Relaxed surfaces of Nb2Hg2O7 (Fd-3m)

Miller indices refer to the conventional cell with roughly a = 10.5 Å. A slab's termination, or an adsorbate's site, needn't be the most stable one. Unless it was free, the lattice is the bulk crystal's, which may come from another functional.

A (111) slab (16 Hg, 16 Nb and 56 O atoms), relaxed in r2SCAN with the first 32 atoms held:
88
Lattice="7.4127 0 0 0 12.8392 0 0 0 26.8849" pbc="T T F"
Nb 0 0 11.536
Nb 3.706 0 11.536
Nb 1.853 3.21 11.536
Hg 5.56 3.21 11.536
Nb 0 6.42 11.536
Nb 3.706 6.42 11.536
Hg 1.853 9.629 11.536
Nb 5.56 9.629 11.536
O 0.445 1.883 11.929
O 3.261 1.883 11.929
O 5.56 5.864 11.929
O 4.152 8.302 11.929
O 6.967 8.302 11.929
O 1.853 12.283 11.929
O 1.853 3.724 13.442
O 0.445 6.163 13.442
O 3.261 6.163 13.442
O 5.56 10.144 13.442
O 4.152 12.582 13.442
O 6.967 12.582 13.442
O 5.56 3.21 13.806
O 1.853 9.629 13.806
Hg 0 2.14 14.563
Hg 3.706 2.14 14.563
Nb 1.853 5.35 14.563
Hg 5.56 5.35 14.563
Hg 0 8.559 14.563
Hg 3.706 8.559 14.563
Hg 1.853 11.769 14.563
Nb 5.56 11.769 14.563
O 1.853 1.07 15.319
O 5.56 7.49 15.319
O 5.626 7.415 6.989
O 1.957 1.865 7.136
O 1.459 11.909 7.777
O 5.214 11.834 7.893
O 1.858 5.229 8.025
Nb 1.762 0.833 8.543
Hg 5.39 1.008 8.492
Hg 3.586 4.098 8.543
Hg 3.543 10.7 8.483
Hg 7.208 10.832 8.458
Hg 0.101 4.101 8.585
Hg 1.924 7.304 8.582
Nb 5.623 7.507 8.715
O 5.524 3.157 9.027
O 2.048 9.328 9.24
O 5.775 9.282 9.405
O 7.063 6.574 9.489
O 4.141 6.652 9.507
O 3.307 0.368 9.586
O 0.142 0.516 9.604
O 1.793 2.649 9.668
O 0.408 4.546 11.139
O 3.295 4.548 11.097
O 1.855 6.946 11.123
O 4.171 10.934 11.084
O 6.98 10.95 11.113
O 5.53 0.555 11.221
O 3.412 4.824 15.713
O 1.885 7.222 15.67
O 6.731 10.839 15.682
O 3.893 10.917 15.657
O 5.506 0.465 15.755
O 0.628 4.689 15.773
O 4.808 2.811 16.338
O 1.499 11.462 17.447
O 7.327 2.296 17.504
Nb 4.116 4.155 17.506
Nb 1.994 7.474 17.529
Nb 3.484 10.982 17.481
Nb 5.51 1.273 17.609
O 0.017 8.681 17.557
Hg 1.728 1.131 17.705
Hg 5.643 7.545 17.743
O 3.687 0.114 17.836
O 5.86 4.976 17.768
O 2.714 9.207 17.84
O 3.671 6.585 17.864
O 2.327 3.886 18.037
Nb 7.195 10.717 18.085
Nb 0.316 4.3 18.196
O 5.104 10.454 18.159
O 6.468 12.673 18.259
O 0.912 6.223 18.353
O 4.717 2.614 18.702
O 0.187 10.481 19.718
O 0.106 3.912 19.831

A (110) slab (12 Hg, 12 Nb and 42 O atoms), relaxed in r2SCAN with the first 26 atoms held:
66
Lattice="7.4127 0 0 0 10.4832 0 0 0 25.8991" pbc="T T F"
Nb 1.853 2.621 11.096
Hg 5.56 2.621 11.096
Hg 1.853 7.862 11.096
Nb 5.56 7.862 11.096
O 0.445 3.931 11.542
O 3.261 3.931 11.542
O 4.152 6.552 11.542
O 6.967 6.552 11.542
Hg 0 0 12.95
Hg 3.706 0 12.95
O 5.56 1.31 12.95
O 1.853 1.94 12.95
O 5.56 4.561 12.95
Nb 0 5.242 12.95
Nb 3.706 5.242 12.95
O 1.853 5.922 12.95
O 5.56 8.543 12.95
O 1.853 9.173 12.95
O 0.445 3.931 14.357
O 3.261 3.931 14.357
O 4.152 6.552 14.357
O 6.967 6.552 14.357
Nb 1.853 2.621 14.803
Hg 5.56 2.621 14.803
Hg 1.853 7.862 14.803
Nb 5.56 7.862 14.803
Nb 1.853 2.533 7.501
Hg 1.853 8.517 7.46
O 0.469 1.453 7.602
O 3.238 1.453 7.602
O 3.782 9.101 7.784
O 7.338 9.101 7.784
O 5.56 0.626 8.986
O 1.853 3.444 9.056
Nb 3.786 10.385 9.188
Nb 7.333 10.385 9.188
O 1.853 10.163 9.329
Hg 3.79 5.437 9.382
Hg 7.329 5.437 9.382
O 1.853 6.497 9.36
O 5.56 7.263 9.366
O 5.56 4.231 9.461
O 0.416 1.495 10.447
O 3.291 1.495 10.447
O 4.131 9.309 10.695
O 6.988 9.309 10.695
O 4.131 9.309 15.204
O 6.988 9.309 15.204
O 0.416 1.495 15.452
O 3.291 1.495 15.452
O 5.56 4.231 16.438
Hg 3.79 5.437 16.517
Hg 7.329 5.437 16.517
O 1.853 6.497 16.539
O 5.56 7.263 16.533
O 1.853 10.163 16.57
Nb 3.786 10.385 16.711
Nb 7.333 10.385 16.711
O 1.853 3.444 16.843
O 5.56 0.626 16.913
O 3.782 9.101 18.115
O 7.338 9.101 18.115
O 0.469 1.453 18.297
O 3.238 1.453 18.297
Nb 1.853 2.533 18.398
Hg 1.853 8.517 18.439

A (111) slab (8 Hg, 8 Nb and 28 O atoms), relaxed in r2SCAN with the first 18 atoms held:
44
Lattice="7.4127 0 0 -3.7064 6.4196 0 0 0 25.3718" pbc="T T F"
Hg 1.853 1.07 10.809
Nb 5.56 1.07 10.809
Hg 0 4.28 10.809
Hg 3.706 4.28 10.809
O 1.853 3.21 11.566
O 4.152 0.257 11.929
O 6.967 0.257 11.929
O 5.56 2.696 11.929
O 1.853 0.556 13.442
O -0.445 4.537 13.442
O 4.152 4.537 13.442
Nb 0 0 13.835
Nb 3.706 0 13.835
Nb -1.853 3.21 13.835
Hg 1.853 3.21 13.835
O -0.445 1.883 14.228
O 4.152 1.883 14.228
O 1.853 5.864 14.228
O 4.216 0.294 7.042
O 6.903 0.294 7.042
O 5.56 2.621 7.042
O 1.853 1.674 7.444
O 0.523 3.978 7.444
O 3.183 3.978 7.444
Nb -0.063 2.103 7.649
Nb 3.77 2.103 7.649
Nb 1.853 5.423 7.649
Hg -1.853 5.35 7.841
O -0.424 1.895 9.439
O 4.13 1.895 9.439
O 1.853 5.839 9.439
O -1.853 5.35 10.194
O -1.853 3.778 15.612
O -3.214 6.136 15.612
O -0.492 6.136 15.612
O 1.853 3.21 16.112
Hg 0.014 2.148 16.913
Hg 3.693 2.148 16.913
Hg 1.853 5.334 16.913
Nb -1.853 5.35 17.018
O 5.56 1.07 17.289
O 1.853 0.699 17.725
O -0.321 4.465 17.725
O 4.028 4.465 17.725

A (331) slab (20 Hg, 20 Nb and 70 O atoms), relaxed in r2SCAN with the first 43 atoms held:
110
Lattice="7.4127 0 0 3.7064 16.1556 0 0 0 26.6372" pbc="T T F"
Nb 1.853 3.826 11.13
Hg 5.56 3.826 11.13
Nb 3.706 11.904 11.13
Nb 7.413 11.904 11.13
O 9.266 11.242 11.286
O 3.261 2.653 11.864
O 7.858 2.653 11.864
O 5.56 8.691 11.888
O 1.853 8.078 12.032
O 3.261 13.503 12.2
O 7.858 13.503 12.2
Hg 3.706 6.802 12.333
Hg 7.413 6.802 12.333
Hg 5.56 14.88 12.333
Nb 9.266 14.88 12.333
O 4.152 0.102 12.466
O 6.967 0.102 12.466
O 5.56 5.527 12.633
O 1.853 4.914 12.778
O 4.152 10.952 12.801
O 6.967 10.952 12.801
O 5.56 2.363 13.379
Nb 3.706 1.701 13.535
Nb 7.413 1.701 13.535
Nb 5.56 9.778 13.535
Hg 9.266 9.778 13.535
O 1.853 1.038 13.691
O 4.152 8.605 14.269
O 6.967 8.605 14.269
O 9.266 14.643 14.293
O 5.56 14.03 14.437
O 3.261 3.299 14.605
O 7.858 3.299 14.605
Nb 1.853 4.677 14.738
Hg 5.56 4.677 14.738
Hg 3.706 12.754 14.738
Hg 7.413 12.754 14.738
O 3.261 6.054 14.871
O 7.858 6.054 14.871
O 9.266 11.479 15.038
O 4.152 0.748 15.206
O 6.967 0.748 15.206
O 5.56 10.866 15.183
O 3.454 2.376 7.029
O 7.665 2.376 7.029
Hg 5.56 2.488 7.197
O 5.56 11.851 7.195
O 3.12 4.933 7.389
O 7.999 4.933 7.389
Nb 1.853 3.319 7.456
Hg 3.724 11.024 7.554
Hg 7.395 11.024 7.554
O 3.443 14.667 7.833
O 7.676 14.667 7.833
O 9.266 10.163 7.887
Hg 5.56 14.407 7.95
O 5.56 5.396 8.789
Nb 3.668 5.99 8.818
Nb 7.451 5.99 8.818
Nb 9.266 14.079 8.765
O 1.853 6.79 8.934
O 4.285 7.777 9.051
O 6.834 7.777 9.051
O 1.853 3.011 9.284
O 3.121 12.713 9.464
O 7.998 12.713 9.464
O 5.56 2.006 9.775
Hg 9.266 9.049 9.883
Hg 3.714 0.858 10.018
Hg 7.405 0.858 10.018
Nb 5.56 8.958 10.046
O 4.178 10.226 9.99
O 6.941 10.226 9.99
O 9.266 15.184 10.26
O 5.56 16 10.312
O 3.323 5.06 10.431
O 7.797 5.06 10.431
O 5.56 12.483 10.909
O 9.266 8.535 15.853
Hg 5.56 15.763 15.893
O 5.56 7.011 16.128
Nb 3.734 7.684 16.082
Nb 7.385 7.684 16.082
Nb 9.266 15.883 16.119
O 5.56 3.569 16.704
O 1.853 4.342 16.726
O 7.787 14.609 16.858
O 10.745 14.609 16.858
Hg 3.713 2.466 17.082
Hg 7.406 2.466 17.082
O 4.2 9.235 17.062
O 6.919 9.235 17.062
Hg 9.266 10.381 17.111
O 1.853 1.375 17.153
O 4.12 12.075 17.178
O 6.999 12.075 17.178
Nb 5.56 10.611 17.416
O 5.56 0.761 17.563
O 3.092 6.723 17.566
O 8.027 6.723 17.566
Nb 1.853 5.358 18.276
O 9.266 12.131 18.26
Nb 3.554 13.455 18.286
Nb 7.565 13.455 18.286
O 5.56 13.796 18.757
Hg 5.56 4.809 18.975
O 3.477 4.678 19.097
O 7.642 4.678 19.097
O 5.56 10.736 19.148
O 9.266 14.176 19.142

A (210) slab (20 Hg, 20 Nb and 70 O atoms), relaxed in r2SCAN with the first 44 atoms held:
110
Lattice="10.4832 0 0 -5.2416 11.7205 0 0 0 26.805" pbc="T T F"
Nb 0 3.516 11.211
Hg 5.242 3.516 11.211
O -1.31 7.9 11.233
Nb -2.621 9.376 11.211
Hg 2.621 9.376 11.211
O -3.931 10.853 11.188
O 1.31 7.055 11.515
O 0.681 1.758 11.797
O 3.931 1.758 11.797
O 7.182 1.758 11.797
O 6.552 8.182 12.078
Nb 0 0 12.383
Hg 5.242 0 12.383
O 1.31 4.384 12.405
Hg -2.621 5.86 12.383
Nb 2.621 5.86 12.383
O 3.931 7.337 12.36
O -1.31 3.539 12.687
O -1.94 9.962 12.969
O 1.31 9.962 12.969
O 4.561 9.962 12.969
O 3.931 4.665 13.25
O 6.552 3.821 13.532
O 9.173 0.868 13.577
Hg 2.621 2.344 13.555
Nb 7.862 2.344 13.555
Hg 0 8.204 13.555
Nb 5.242 8.204 13.555
O 1.31 0.023 13.859
O -1.31 6.446 14.141
O 1.94 6.446 14.141
O 5.922 6.446 14.141
O 6.552 1.149 14.422
O 3.931 0.304 14.704
Hg 0 4.688 14.727
Nb 5.242 4.688 14.727
O -3.931 9.072 14.75
Nb -2.621 10.548 14.727
Hg 2.621 10.548 14.727
O 3.931 8.227 15.031
O 1.31 2.93 15.313
O 4.561 2.93 15.313
O 8.543 2.93 15.313
O -1.31 9.354 15.594
O 6.862 7.805 6.687
O 6.707 3.386 7.209
O -1.322 9.671 7.369
O 1.509 9.809 7.378
O 5.149 0.556 7.527
Hg 2.546 8.083 7.639
Nb 5.318 2.408 7.843
O 3.41 6.272 7.928
Nb -2.449 8.216 7.876
O 3.708 3.407 8.08
Nb 0.104 10.457 8.418
O 1.31 0.391 8.545
O -1.592 6.635 8.551
Hg 7.91 4.635 8.743
O 1.038 5.951 8.802
Nb 2.592 4.828 8.9
Hg 5.316 10.556 8.997
O 0.386 8.61 9.297
O -3.403 8.715 9.44
O 6.044 2.208 9.507
O 4.061 8.909 9.634
O 1.463 11.404 9.628
O 1.292 3.58 9.745
O 8.906 2.663 9.762
Hg 2.588 1.024 10.065
Nb -0.007 6.967 10.075
Hg 5.239 7.1 10.106
O -1.27 10.438 10.082
Nb 7.802 1.172 10.181
O 3.357 5.193 10.541
O 6.436 5.334 10.629
O -0.811 5.21 10.689
O 9.121 0.05 10.88
O 3.938 5.597 15.807
Hg -0.04 1.188 15.934
Nb 5.254 1.19 15.92
Hg -2.626 7.157 15.859
O 1.23 8.525 15.922
Nb 2.617 7.17 16.021
O 4.071 10.96 16.245
O 6.583 4.536 16.266
O 0.519 11.143 16.385
O -3.424 11.211 16.486
O 1.34 5.692 16.727
Hg 2.67 3.608 16.943
Hg 5.218 9.348 16.94
O 6.51 1.987 17.036
Nb 7.92 3.381 17.234
O -1.358 4.915 17.397
O 6.411 7.675 17.432
Nb 0.242 9.494 17.403
O 3.849 1.417 17.456
O 9.076 1.799 17.699
O 3.215 7.621 17.658
Hg 5.038 6.192 18.018
Nb -2.428 11.662 18.054
Hg 8.012 0.082 18.174
Nb 0.092 5.907 18.155
O -0.236 7.763 18.195
O -1.255 10.233 18.411
O 1.632 10.108 18.455
O 3.694 4.542 18.626
O 7.392 3.401 19.076
Hg 5.418 3.614 19.094
O 1.728 0.35 19.329
O 0.664 5.246 19.629
